Relaxed surfaces of YRuO3 (Pnma)

Miller indices refer to the conventional cell with roughly a = 5.8 Å, b = 7.5 Å, c = 5.1 Å. A slab's termination, or an adsorbate's site, needn't be the most stable one. Unless it was free, the lattice is the bulk crystal's, which may come from another functional.

A (110) slab (72 O, 24 Ru and 24 Y atoms), relaxed in r2SCAN:
120
Lattice="10.3349 0 0 5.1674 9.5438 0 0 0 29.2098" pbc="T T F"
O 1.505 1.541 7.51
O 10.703 4.765 7.6
Ru 11.812 3.39 8.065
O 12.06 8.125 8.315
Ru 10.537 0.39 8.39
O 6.748 8.457 8.424
O 5.272 1.43 8.518
O 9.008 1.972 8.57
Y 10.413 6.689 8.581
Y 5.508 6.405 8.703
Y 7.241 0.656 8.912
O 6.017 4.246 8.87
Y 3.131 0.802 8.987
O 3.206 3.1 9.007
O 8.251 6.026 8.984
O 3.434 5.925 9.121
O 14.578 8.644 9.336
O 9.427 8.498 9.481
Y 8.189 3.944 9.64
Ru 5.086 2.891 9.846
Ru 10.525 2.388 9.875
Ru 13.007 7.51 9.976
Ru 7.737 7.605 10.123
O 11.372 6.318 10.504
O 6.89 2.417 10.74
Y 2.549 4.559 10.743
O 6.028 6.742 10.721
O 12.229 9.207 10.88
O 7.191 9.37 10.923
O 4.252 1.465 11.071
O 9.752 4.159 11.191
O 1.624 2.546 11.305
O 9.501 1.391 11.371
O 4.603 4.175 11.406
Y 5.045 8.849 11.532
Y 10.137 8.899 11.625
O 8.812 6.931 11.735
O 13.902 6.89 11.739
Ru 7.721 1.06 12.196
Ru 10.356 5.799 12.234
Ru 2.638 1.105 12.303
Ru 5.229 5.848 12.366
O 12.002 4.849 12.896
Y 10.413 2.875 13.007
O 6.796 4.85 13.026
Y 5.404 2.892 13.061
O 11.003 7.529 13.188
O 5.858 7.572 13.221
O 6.031 0.759 13.353
O 0.99 0.795 13.482
O 8.658 9.17 13.505
O 13.816 9.194 13.459
O 8.319 2.374 13.616
O 3.31 2.411 13.7
Y 13.076 7.059 13.836
Y 7.928 7.047 13.868
O 9.418 5.167 13.966
O 4.268 5.073 14.052
Ru 2.584 4.078 14.605
Ru 7.751 4.078 14.605
Ru 5.167 8.85 14.605
Ru 10.335 8.85 14.605
O 6.084 2.99 15.243
O 11.235 3.083 15.157
Y 7.574 1.109 15.342
Y 2.426 1.098 15.373
O 12.193 5.746 15.51
O 7.184 5.782 15.593
O 4.177 7.361 15.728
O 12.011 8.53 15.705
O 6.854 8.506 15.751
O 9.472 7.398 15.857
O 4.5 0.628 16.022
O 9.645 0.585 15.988
Y 10.098 5.265 16.149
O 8.706 3.307 16.184
Y 5.089 5.281 16.202
O 3.5 3.308 16.313
Ru 10.273 2.308 16.844
Ru 12.864 7.051 16.906
Ru 5.146 2.357 16.975
Ru 7.781 7.097 17.013
O 6.69 1.225 17.475
O 1.6 1.267 17.471
Y 10.533 8.802 17.585
Y 5.29 8.851 17.677
O 10.899 3.982 17.804
O 6.001 6.765 17.838
O 3.543 5.61 17.904
O 5.75 3.997 18.018
O 11.25 6.691 18.138
O 13.479 8.33 18.286
O 8.441 8.493 18.33
O 9.474 1.415 18.489
Y 2.618 3.598 18.467
O 8.612 5.739 18.47
O 4.13 1.838 18.706
Ru 7.765 0.552 19.087
Ru 2.495 0.646 19.234
Ru 4.977 5.768 19.335
Ru 10.416 5.265 19.364
Y 7.314 4.213 19.57
O 11.242 9.203 19.729
O 6.091 9.056 19.874
O 1.733 2.232 20.089
O 7.251 2.131 20.225
O 12.297 5.057 20.203
Y 12.372 7.354 20.222
O 9.485 3.911 20.34
Y 8.261 7.5 20.298
Y 9.994 1.752 20.507
Y 5.089 1.467 20.629
O 6.495 6.185 20.639
O 10.23 6.726 20.692
Ru 4.965 7.767 20.82
O 13.922 9.244 20.785
O 3.442 0.031 20.894
Ru 3.69 4.767 21.145
O 4.799 3.392 21.609
O 3.663 6.615 21.7
